Relaxed crystal structures

Hf5Rh2In4 (Pbam), relaxed in r2SCAN:
{"group": "Pbam", "cell": {"a": 7.564, "b": 17.399, "c": 3.354}, "sites": [["Hf", "2a", 0, 0, 0], ["Hf", "4g", 0.1414, 0.4196, 0], ["Hf", "4g", 0.2649, 0.2225, 0], ["Rh", "4h", 0.0548, 0.307, 0.5], ["In", "4h", 0.0562, 0.8509, 0.5], ["In", "4h", 0.1967, 0.5669, 0.5]]}

Th5Pt2In4 (Pbam), relaxed in PBEsol:
{"group": "Pbam", "cell": {"a": 8.18, "b": 18.458, "c": 3.75}, "sites": [["Th", "2a", 0, 0, 0], ["Th", "4g", 0.1286, 0.4198, 0], ["Th", "4g", 0.245, 0.2217, 0], ["Pt", "4h", 0.0273, 0.3031, 0.5], ["In", "4h", 0.0663, 0.8522, 0.5], ["In", "4h", 0.2074, 0.5703, 0.5]]}

Th5Ir2In4 (Pbam), relaxed in r2SCAN:
{"group": "Pbam", "cell": {"a": 8.202, "b": 18.51, "c": 3.828}, "sites": [["Th", "2a", 0, 0, 0], ["Th", "4g", 0.1242, 0.4139, 0], ["Th", "4g", 0.2526, 0.2241, 0], ["Ir", "4h", 0.0203, 0.3049, 0.5], ["In", "4h", 0.0578, 0.8512, 0.5], ["In", "4h", 0.2069, 0.5689, 0.5]]}

La3U2Pt2In4 (Pbam), relaxed in r2SCAN:
{"group": "Pbam", "cell": {"a": 8.153, "b": 18.445, "c": 3.922}, "sites": [["La", "2a", 0, 0, 0], ["U", "4g", 0.1302, 0.4176, 0], ["La", "4g", 0.2481, 0.2182, 0], ["Pt", "4h", 0.0331, 0.3096, 0.5], ["In", "4h", 0.0714, 0.8481, 0.5], ["In", "4h", 0.1929, 0.5639, 0.5]]}

Y3Np2Au2In4 (Pbam), relaxed in r2SCAN:
{"group": "Pbam", "cell": {"a": 8.207, "b": 18.411, "c": 3.694}, "sites": [["Y", "2a", 0, 0, 0], ["Np", "4g", 0.1171, 0.4241, 0], ["Y", "4g", 0.2372, 0.2207, 0], ["Au", "4h", 0.0214, 0.3023, 0.5], ["In", "4h", 0.0756, 0.8535, 0.5], ["In", "4h", 0.2182, 0.5713, 0.5]]}

Y3Np2Au2In4 (Pbam), relaxed in PBEsol:
{"group": "Pbam", "cell": {"a": 7.82, "b": 17.488, "c": 3.775}, "sites": [["Y", "2a", 0, 0, 0], ["Np", "4g", 0.0793, 0.4427, 0], ["Y", "4g", 0.2209, 0.2194, 0], ["Au", "4h", 0.0161, 0.3102, 0.5], ["In", "4h", 0.1062, 0.8541, 0.5], ["In", "4h", 0.2354, 0.5707, 0.5]]}
